Relaxed surfaces of RbNb3Mo2O14 (Imm2)

Miller indices refer to the conventional cell with roughly a = 38.6 Å, b = 7.5 Å, c = 3.9 Å. A slab's termination, or an adsorbate's site, needn't be the most stable one. Unless it was free, the lattice is the bulk crystal's, which may come from another functional.

A (100) slab (4 Mo, 6 Nb, 28 O and 2 Rb atoms), relaxed in r2SCAN with the first 18 atoms held:
40
Lattice="3.9684 0 0 0 7.4141 0 0 0 33.3862" pbc="T T F"
O 0.102 1.38 13.074
O 0.102 6.034 13.074
O 0.135 3.707 14.417
Mo 0.406 1.845 14.86
O 2.119 1.878 14.856
O 2.119 5.536 14.856
Mo 0.406 5.569 14.86
O 0.168 0 15.28
O 0.102 2.233 16.693
O 0.102 5.182 16.693
O 0.168 0 18.106
Mo 0.406 1.845 18.526
O 2.119 1.878 18.53
O 2.119 5.536 18.53
Mo 0.406 5.569 18.526
O 0.135 3.707 18.969
O 0.102 1.38 20.312
O 0.102 6.034 20.312
O 3.948 0 7.784
O 3.942 3.707 8.194
O 1.988 1.831 8.296
O 1.988 5.583 8.296
Nb 0.183 1.792 8.505
Nb 0.183 5.622 8.505
O 0.078 1.541 10.362
O 0.078 5.873 10.362
Nb 0.285 0 11.632
O 2.079 0 11.602
Rb 2.336 3.707 11.849
Rb 2.336 3.707 21.537
Nb 0.285 0 21.755
O 2.079 0 21.785
O 0.078 1.541 23.025
O 0.078 5.873 23.025
Nb 0.183 1.792 24.881
Nb 0.183 5.622 24.881
O 1.988 1.831 25.09
O 1.988 5.583 25.09
O 3.942 3.707 25.193
O 3.948 0 25.603

A (100) slab with OH added as an adsorbate (1 H, 8 Mo, 12 Nb, 57 O and 4 Rb atoms, net moment 1 μB), relaxed in r2SCAN with the first 42 atoms held:
82
Lattice="-7.9367 0 0 -3.9684 -7.4141 0 0 0 33.3862" pbc="T T F"
O -7.934 0 6.529
O -3.966 0 6.529
O -7.941 -3.707 6.933
O -3.973 -3.707 6.933
O -9.897 -5.585 7.054
O -5.929 -5.585 7.054
O -5.929 -1.829 7.054
O -1.96 -1.829 7.054
Nb -7.736 -5.622 7.254
Nb -3.767 -5.622 7.254
Nb -7.736 -1.792 7.254
Nb -3.767 -1.792 7.254
O -7.849 -5.874 9.111
O -3.881 -5.874 9.111
O -7.849 -1.54 9.111
O -3.881 -1.54 9.111
Nb -7.646 0 10.383
O -5.851 0 10.353
Nb -3.678 0 10.383
O -1.883 0 10.353
Rb -9.502 -3.707 10.613
Rb -5.534 -3.707 10.613
O -7.835 -6.034 11.824
O -3.866 -6.034 11.824
O -7.835 -1.38 11.824
O -3.866 -1.38 11.824
O -7.802 -3.707 13.167
O -3.834 -3.707 13.167
Mo -7.531 -5.569 13.61
Mo -3.562 -5.569 13.61
O -9.786 -5.536 13.606
O -5.818 -5.536 13.606
O -5.818 -1.878 13.606
O -1.849 -1.878 13.606
Mo -7.531 -1.845 13.61
Mo -3.562 -1.845 13.61
O -7.769 0 14.03
O -3.8 0 14.03
O -7.835 -5.182 15.443
O -3.866 -5.182 15.443
O -7.835 -2.233 15.443
O -3.866 -2.233 15.443
O -7.75 -0.058 16.808
O -3.809 -0.065 16.825
Mo -7.529 -5.798 17.226
Mo -3.549 -5.78 17.192
O -5.813 -5.654 17.252
O -9.769 -5.637 17.272
Mo -7.545 -2.099 17.292
Mo -3.563 -2.087 17.339
O -5.827 -2.014 17.277
O -1.843 -2.017 17.253
O -7.809 -3.798 17.776
O -3.847 -3.809 17.762
O -7.858 -1.39 18.973
O -3.84 -1.422 18.997
O -7.805 -6.052 19.104
O -3.883 -6.051 19.055
Rb -5.636 -3.785 20.239
Rb -9.59 -3.973 20.353
O -5.863 -0.1 20.448
Nb -7.663 -0.017 20.388
O -1.864 -0.052 20.548
Nb -7.648 -7.376 20.556
O -7.868 -1.648 21.642
O -3.89 -1.73 21.701
O -3.8 -5.962 21.787
O -7.885 -6.229 21.991
O -7.688 -3.874 23.431
Nb -7.937 -1.995 23.429
Nb -3.819 -2.009 23.513
Nb -3.701 -5.8 23.631
O -1.899 -2.117 23.752
O -4.049 -3.885 23.895
O -5.913 -2.066 23.871
O -5.817 -5.893 24.045
Nb -7.622 -5.787 24.024
O -9.871 -5.645 23.951
O -7.76 -0.251 24.233
O -3.999 -0.343 24.317
O -7.904 -5.351 25.857
H -8.784 -5.282 26.235

A (100) slab with OH added as an adsorbate (1 H, 8 Mo, 12 Nb, 57 O and 4 Rb atoms, net moment 1 μB), relaxed in r2SCAN with the first 42 atoms held:
82
Lattice="-7.9367 0 0 -3.9684 -7.4141 0 0 0 33.3862" pbc="T T F"
O -7.934 0 6.529
O -3.966 0 6.529
O -7.941 -3.707 6.933
O -3.973 -3.707 6.933
O -9.897 -5.585 7.054
O -5.929 -5.585 7.054
O -5.929 -1.829 7.054
O -1.96 -1.829 7.054
Nb -7.736 -5.622 7.254
Nb -3.767 -5.622 7.254
Nb -7.736 -1.792 7.254
Nb -3.767 -1.792 7.254
O -7.849 -5.874 9.111
O -3.881 -5.874 9.111
O -7.849 -1.54 9.111
O -3.881 -1.54 9.111
Nb -7.646 0 10.383
O -5.851 0 10.353
Nb -3.678 0 10.383
O -1.883 0 10.353
Rb -9.502 -3.707 10.613
Rb -5.534 -3.707 10.613
O -7.835 -6.034 11.824
O -3.866 -6.034 11.824
O -7.835 -1.38 11.824
O -3.866 -1.38 11.824
O -7.802 -3.707 13.167
O -3.834 -3.707 13.167
Mo -7.531 -5.569 13.61
Mo -3.562 -5.569 13.61
O -9.786 -5.536 13.606
O -5.818 -5.536 13.606
O -5.818 -1.878 13.606
O -1.849 -1.878 13.606
Mo -7.531 -1.845 13.61
Mo -3.562 -1.845 13.61
O -7.769 0 14.03
O -3.8 0 14.03
O -7.835 -5.182 15.443
O -3.866 -5.182 15.443
O -7.835 -2.233 15.443
O -3.866 -2.233 15.443
O -7.769 -0.067 16.816
O -3.798 -0.072 16.817
Mo -7.528 -5.797 17.221
Mo -3.554 -5.791 17.212
O -5.812 -5.648 17.247
O -9.772 -5.644 17.256
Mo -7.536 -2.084 17.31
Mo -3.564 -2.091 17.299
O -5.819 -1.996 17.268
O -1.845 -2.008 17.268
O -3.843 -3.791 17.734
O -7.804 -3.787 17.767
O -7.826 -1.389 19.013
O -3.86 -1.439 19.012
O -7.826 -6.067 19.064
O -3.876 -6.01 19.053
Rb -9.598 -3.852 20.337
Nb -11.6 -7.408 20.439
Rb -5.698 -3.88 20.421
O -5.84 -0.052 20.439
Nb -3.663 -0.064 20.445
O -1.869 -0.004 20.456
O -7.901 -6.151 21.84
O -3.816 -5.861 21.799
O -3.835 -1.648 21.769
O -7.889 -1.366 21.804
O -7.9 -3.764 22.777
Nb -3.757 -5.644 23.644
Nb -3.762 -1.869 23.613
Nb -7.778 -1.84 23.616
Nb -7.779 -5.673 23.653
O -5.975 -5.61 23.891
O -1.951 -1.983 23.91
O -5.977 -1.897 23.861
O -9.887 -5.53 23.959
O -4.057 -3.753 23.993
O -3.984 -0.081 24.307
O -0.022 -0.026 24.302
O -7.709 -3.749 24.887
H -6.739 -3.746 24.992

A (100) slab with OH added as an adsorbate (1 H, 8 Mo, 12 Nb, 57 O and 4 Rb atoms, net moment 1 μB), relaxed in r2SCAN with the first 42 atoms held:
82
Lattice="-7.9367 0 0 -3.9684 -7.4141 0 0 0 33.3862" pbc="T T F"
O -7.934 0 6.529
O -3.966 0 6.529
O -7.941 -3.707 6.933
O -3.973 -3.707 6.933
O -9.897 -5.585 7.054
O -5.929 -5.585 7.054
O -5.929 -1.829 7.054
O -1.96 -1.829 7.054
Nb -7.736 -5.622 7.254
Nb -3.767 -5.622 7.254
Nb -7.736 -1.792 7.254
Nb -3.767 -1.792 7.254
O -7.849 -5.874 9.111
O -3.881 -5.874 9.111
O -7.849 -1.54 9.111
O -3.881 -1.54 9.111
Nb -7.646 0 10.383
O -5.851 0 10.353
Nb -3.678 0 10.383
O -1.883 0 10.353
Rb -9.502 -3.707 10.613
Rb -5.534 -3.707 10.613
O -7.835 -6.034 11.824
O -3.866 -6.034 11.824
O -7.835 -1.38 11.824
O -3.866 -1.38 11.824
O -7.802 -3.707 13.167
O -3.834 -3.707 13.167
Mo -7.531 -5.569 13.61
Mo -3.562 -5.569 13.61
O -9.786 -5.536 13.606
O -5.818 -5.536 13.606
O -5.818 -1.878 13.606
O -1.849 -1.878 13.606
Mo -7.531 -1.845 13.61
Mo -3.562 -1.845 13.61
O -7.769 0 14.03
O -3.8 0 14.03
O -7.835 -5.182 15.443
O -3.866 -5.182 15.443
O -7.835 -2.233 15.443
O -3.866 -2.233 15.443
O -11.737 -7.344 16.818
O -7.767 -7.345 16.817
O -5.811 -1.767 17.243
Mo -7.526 -1.619 17.218
Mo -3.555 -1.621 17.216
O -9.782 -5.413 17.278
O -5.818 -5.412 17.259
Mo -7.535 -5.33 17.306
Mo -3.565 -5.325 17.303
O -1.837 -1.77 17.262
O -3.844 -3.623 17.736
O -7.806 -3.627 17.766
O -7.808 -6.018 19.015
O -3.876 -5.977 19.008
O -7.818 -1.353 19.067
O -3.883 -1.398 19.052
Rb -9.618 -3.559 20.303
Nb -11.596 -7.363 20.445
O -9.801 -7.373 20.443
Nb -7.63 -7.407 20.442
O -5.837 -7.385 20.445
Rb -5.679 -3.583 20.385
O -7.863 -6.035 21.808
O -3.864 -5.775 21.761
O -3.851 -1.533 21.802
O -7.852 -1.26 21.854
O -8.049 -3.636 22.758
Nb -7.784 -5.55 23.624
Nb -3.799 -5.549 23.602
Nb -3.795 -1.756 23.644
Nb -7.78 -1.756 23.673
O -9.934 -5.45 23.928
O -6 -5.452 23.879
O -4.042 -3.653 23.94
O -6 -1.85 23.944
O -1.997 -1.848 23.993
O -7.994 -7.355 24.29
O -4.023 -7.345 24.295
O -8.085 -3.661 24.868
H -9.057 -3.662 24.951

A (100) slab (8 Mo, 12 Nb, 56 O and 4 Rb atoms), relaxed in r2SCAN with the first 42 atoms held:
80
Lattice="-7.9367 0 0 -3.9684 -7.4141 0 0 0 33.3862" pbc="T T F"
O -7.934 0 6.529
O -3.966 0 6.529
O -7.941 -3.707 6.933
O -3.973 -3.707 6.933
O -9.897 -5.585 7.054
O -5.929 -5.585 7.054
O -5.929 -1.829 7.054
O -1.96 -1.829 7.054
Nb -7.736 -5.622 7.254
Nb -3.767 -5.622 7.254
Nb -7.736 -1.792 7.254
Nb -3.767 -1.792 7.254
O -7.849 -5.874 9.111
O -3.881 -5.874 9.111
O -7.849 -1.54 9.111
O -3.881 -1.54 9.111
Nb -7.646 0 10.383
O -5.851 0 10.353
Nb -3.678 0 10.383
O -1.883 0 10.353
Rb -9.502 -3.707 10.613
Rb -5.534 -3.707 10.613
O -7.835 -6.034 11.824
O -3.866 -6.034 11.824
O -7.835 -1.38 11.824
O -3.866 -1.38 11.824
O -7.802 -3.707 13.167
O -3.834 -3.707 13.167
Mo -7.531 -5.569 13.61
Mo -3.562 -5.569 13.61
O -9.786 -5.536 13.606
O -5.818 -5.536 13.606
O -5.818 -1.878 13.606
O -1.849 -1.878 13.606
Mo -7.531 -1.845 13.61
Mo -3.562 -1.845 13.61
O -7.769 0 14.03
O -3.8 0 14.03
O -7.835 -5.182 15.443
O -3.866 -5.182 15.443
O -7.835 -2.233 15.443
O -3.866 -2.233 15.443
O -7.758 -0.067 16.801
O -3.788 -0.065 16.801
Mo -7.524 -5.794 17.218
Mo -3.555 -5.796 17.218
O -9.775 -5.64 17.258
O -5.807 -5.637 17.259
Mo -7.532 -2.084 17.303
Mo -3.564 -2.084 17.302
O -5.814 -2.004 17.267
O -1.846 -1.998 17.266
O -7.808 -3.785 17.77
O -3.834 -3.786 17.768
O -7.824 -1.383 18.995
O -3.86 -1.385 18.995
O -7.835 -6.072 19.054
O -3.867 -6.072 19.053
Rb -9.618 -3.897 20.323
Rb -5.645 -3.885 20.315
Nb -7.649 -0.04 20.47
O -5.853 -0.032 20.516
Nb -3.681 -0.04 20.468
O -1.884 -0.034 20.51
O -7.863 -1.612 21.707
O -3.893 -1.613 21.708
O -7.846 -5.931 21.77
O -3.881 -5.93 21.77
Nb -7.747 -5.694 23.626
Nb -3.78 -5.693 23.626
Nb -7.754 -1.865 23.566
Nb -3.785 -1.865 23.566
O -5.944 -1.906 23.75
O -1.976 -1.906 23.753
O -9.911 -5.655 23.852
O -5.943 -5.656 23.856
O -7.958 -3.775 23.91
O -3.99 -3.775 23.911
O -7.951 -0.087 24.317
O -3.984 -0.088 24.317

A (100) slab (8 Mo, 12 Nb, 56 O and 4 Rb atoms), relaxed in HSE06+D4 with the first 42 atoms held:
80
Lattice="-7.9367 0 0 -3.9684 -7.4141 0 0 0 33.3862" pbc="T T F"
O -7.934 0 6.529
O -3.966 0 6.529
O -7.941 -3.707 6.933
O -3.973 -3.707 6.933
O -9.897 -5.585 7.054
O -5.929 -5.585 7.054
O -5.929 -1.829 7.054
O -1.96 -1.829 7.054
Nb -7.736 -5.622 7.254
Nb -3.767 -5.622 7.254
Nb -7.736 -1.792 7.254
Nb -3.767 -1.792 7.254
O -7.849 -5.874 9.111
O -3.881 -5.874 9.111
O -7.849 -1.54 9.111
O -3.881 -1.54 9.111
Nb -7.646 0 10.383
O -5.851 0 10.353
Nb -3.678 0 10.383
O -1.883 0 10.353
Rb -9.502 -3.707 10.613
Rb -5.534 -3.707 10.613
O -7.835 -6.034 11.824
O -3.866 -6.034 11.824
O -7.835 -1.38 11.824
O -3.866 -1.38 11.824
O -7.802 -3.707 13.167
O -3.834 -3.707 13.167
Mo -7.531 -5.569 13.61
Mo -3.562 -5.569 13.61
O -9.786 -5.536 13.606
O -5.818 -5.536 13.606
O -5.818 -1.878 13.606
O -1.849 -1.878 13.606
Mo -7.531 -1.845 13.61
Mo -3.562 -1.845 13.61
O -7.769 0 14.03
O -3.8 0 14.03
O -7.835 -5.182 15.443
O -3.866 -5.182 15.443
O -7.835 -2.233 15.443
O -3.866 -2.233 15.443
O -7.728 -0.072 16.783
O -3.762 -0.072 16.783
Mo -7.505 -5.822 17.189
Mo -3.537 -5.822 17.189
O -9.776 -5.66 17.23
O -5.808 -5.659 17.227
O -5.818 -2.016 17.245
O -1.849 -2.015 17.244
Mo -7.516 -2.109 17.283
Mo -3.547 -2.108 17.283
O -7.783 -3.791 17.735
O -3.813 -3.79 17.734
O -7.83 -1.395 18.947
O -3.861 -1.395 18.948
O -7.833 -6.074 19.01
O -3.87 -6.074 19.009
Rb -9.573 -3.896 20.312
Rb -5.606 -3.891 20.309
Nb -7.636 -0.048 20.4
O -5.866 -0.043 20.438
Nb -3.668 -0.049 20.401
O -1.897 -0.047 20.444
O -7.855 -5.967 21.712
O -3.885 -5.966 21.711
O -7.865 -1.595 21.651
O -3.905 -1.595 21.652
Nb -7.756 -5.706 23.549
Nb -3.788 -5.706 23.549
Nb -7.762 -1.874 23.49
Nb -3.795 -1.874 23.49
O -5.979 -1.925 23.704
O -2.01 -1.924 23.697
O -9.945 -5.663 23.796
O -5.977 -5.662 23.795
O -7.987 -3.789 23.769
O -4.018 -3.79 23.77
O -7.982 -0.1 24.213
O -4.012 -0.1 24.215
